Relaxed structures: F-43m CdSe(110) on Pnma LaLuO3(001)

2 cells of CdSe(110) on 1 of LaLuO3(001), with [001] along [100]; the film is strained by −2.5% and −4.0% in the plane and +3.3% along its normal. The learned potential PET-MAD placed the film on the substrate, for up to three pairs of terminations. DFT then relaxed up to 6 Å on each side of the interface, with the rest of the substrate held and the rest of the film rigid, and the same atoms of each slab alone.

The interface (22 Cd, 14 La, 14 Lu, 42 O and 22 Se atoms), relaxed in r2SCAN+rVV10:
114
Lattice="5.9562 0 0 0 8.2952 0 0 0 57.6" pbc="T T F"
O 2.163 0.174 7.203
O 2.163 3.971 7.203
O 0.392 6.22 7.599
La 2.839 6.222 7.783
La 3.184 2.075 7.955
Lu 0.202 4.17 8.075
Lu 0.203 8.272 8.078
O 5.607 2.073 8.288
O 4.219 4.7 9.137
O 4.22 7.737 9.138
O 1.04 4.445 9.953
O 1.039 7.994 9.956
O 2.705 2.074 10.212
La 5.629 6.217 10.779
Lu 3 4.162 10.877
Lu 3 8.28 10.878
La 0.314 2.074 11.005
O 3.257 6.222 11.583
O 4.749 0.563 12.059
O 4.751 3.589 12.056
O 1.803 0.511 12.659
O 1.803 3.636 12.659
O 0.281 6.221 13.117
La 3.267 2.074 13.71
Lu 0 0 13.79
Lu 0 4.148 13.79
La 2.689 6.221 13.87
O 5.675 2.074 14.463
O 4.153 4.659 14.921
O 4.153 7.784 14.921
O 1.175 4.659 15.548
O 1.175 7.784 15.548
O 2.696 2.074 16.006
La 5.667 6.221 16.599
Lu 2.978 0 16.679
Lu 2.978 4.148 16.679
La 0.289 2.074 16.759
O 3.26 6.221 17.352
O 4.781 0.511 17.81
O 4.781 3.636 17.81
O 1.803 0.511 18.437
O 1.803 3.636 18.437
O 0.281 6.221 18.895
La 3.267 2.074 19.488
Lu 0 0 19.568
Lu 0 4.148 19.568
La 2.689 6.221 19.648
O 5.675 2.074 20.241
O 4.153 4.659 20.699
O 4.153 7.784 20.699
O 1.218 4.651 21.302
O 1.211 7.803 21.322
O 2.724 2.066 21.808
La 5.659 6.218 22.343
Lu 2.996 0.008 22.5
La 0.332 2.064 22.493
Lu 2.988 4.132 22.477
O 3.232 6.211 23.147
O 4.957 0.302 23.392
O 4.941 3.806 23.354
O 1.882 0.533 24.349
O 1.786 3.57 24.278
O 0.317 6.205 24.762
Lu 5.861 0.003 25.22
Lu 5.785 4.14 25.21
La 2.721 6.191 25.434
La 2.975 2.184 25.721
O 5.387 2.054 25.791
O 3.922 4.397 26.157
O 4.202 7.677 26.395
Se 1.358 0.07 27.835
Se 1.088 4.457 27.847
Cd 5.242 6.486 27.885
Cd 5.737 2.155 28.021
Se 4.056 2.209 30.016
Cd 2.485 4.322 30.052
Cd 2.511 0.078 30.177
Se 4.118 6.337 30.228
Cd 5.395 2.229 32.287
Se 1.142 4.221 32.322
Se 1.083 0.178 32.362
Cd 5.569 6.322 32.407
Cd 2.5 0.122 34.572
Se 4.087 2.197 34.571
Cd 2.5 4.27 34.572
Se 4.087 6.345 34.571
Se 1.109 0.123 36.803
Cd 5.478 2.196 36.803
Se 1.109 4.271 36.803
Cd 5.478 6.344 36.803
Cd 2.5 0.122 39.035
Se 4.087 2.197 39.034
Cd 2.5 4.27 39.035
Se 4.087 6.345 39.034
Se 1.109 0.123 41.266
Cd 5.478 2.196 41.266
Se 1.109 4.271 41.266
Cd 5.478 6.344 41.266
Cd 2.5 0.122 43.498
Se 4.087 2.197 43.497
Cd 2.5 4.27 43.498
Se 4.087 6.345 43.497
Cd 5.531 2.203 45.668
Cd 5.531 6.351 45.668
Se 1.165 0.131 45.771
Se 1.165 4.278 45.771
Se 4.082 2.214 47.865
Se 4.082 6.361 47.865
Cd 2.49 0.139 48.099
Cd 2.49 4.287 48.099
Cd 5.95 2.213 49.622
Cd 5.95 6.361 49.622
Se 1.279 0.139 50.407
Se 1.279 4.287 50.407

The strained slab of F-43m CdSe(110) alone (22 Cd and 22 Se atoms), relaxed in r2SCAN+rVV10:
44
Lattice="5.9562 0 0 0 8.2952 0 0 0 35.84" pbc="T T F"
Se 1.244 0.105 6.547
Se 1.244 4.253 6.547
Cd 5.915 2.179 7.332
Cd 5.915 6.327 7.332
Cd 2.454 0.105 8.856
Cd 2.454 4.253 8.856
Se 4.046 2.179 9.089
Se 4.046 6.327 9.089
Se 1.129 0.096 11.184
Se 1.129 4.244 11.184
Cd 5.495 2.169 11.285
Cd 5.495 6.316 11.285
Cd 2.464 0.088 13.457
Se 4.051 2.162 13.457
Cd 2.464 4.236 13.457
Se 4.051 6.31 13.457
Se 1.073 0.088 15.688
Cd 5.442 2.162 15.689
Se 1.073 4.236 15.688
Cd 5.442 6.309 15.689
Cd 2.464 0.088 17.92
Se 4.051 2.162 17.919
Cd 2.464 4.236 17.92
Se 4.051 6.31 17.919
Se 1.073 0.088 20.151
Cd 5.442 2.162 20.151
Se 1.073 4.236 20.151
Cd 5.442 6.309 20.151
Cd 2.464 0.088 22.383
Se 4.051 2.162 22.383
Cd 2.464 4.236 22.383
Se 4.051 6.31 22.383
Cd 5.495 2.168 24.553
Cd 5.495 6.316 24.553
Se 1.129 0.096 24.656
Se 1.129 4.244 24.656
Se 4.046 2.179 26.75
Se 4.046 6.327 26.75
Cd 2.454 0.105 26.984
Cd 2.454 4.252 26.984
Cd 5.914 2.179 28.507
Cd 5.914 6.327 28.507
Se 1.243 0.105 29.293
Se 1.243 4.252 29.293
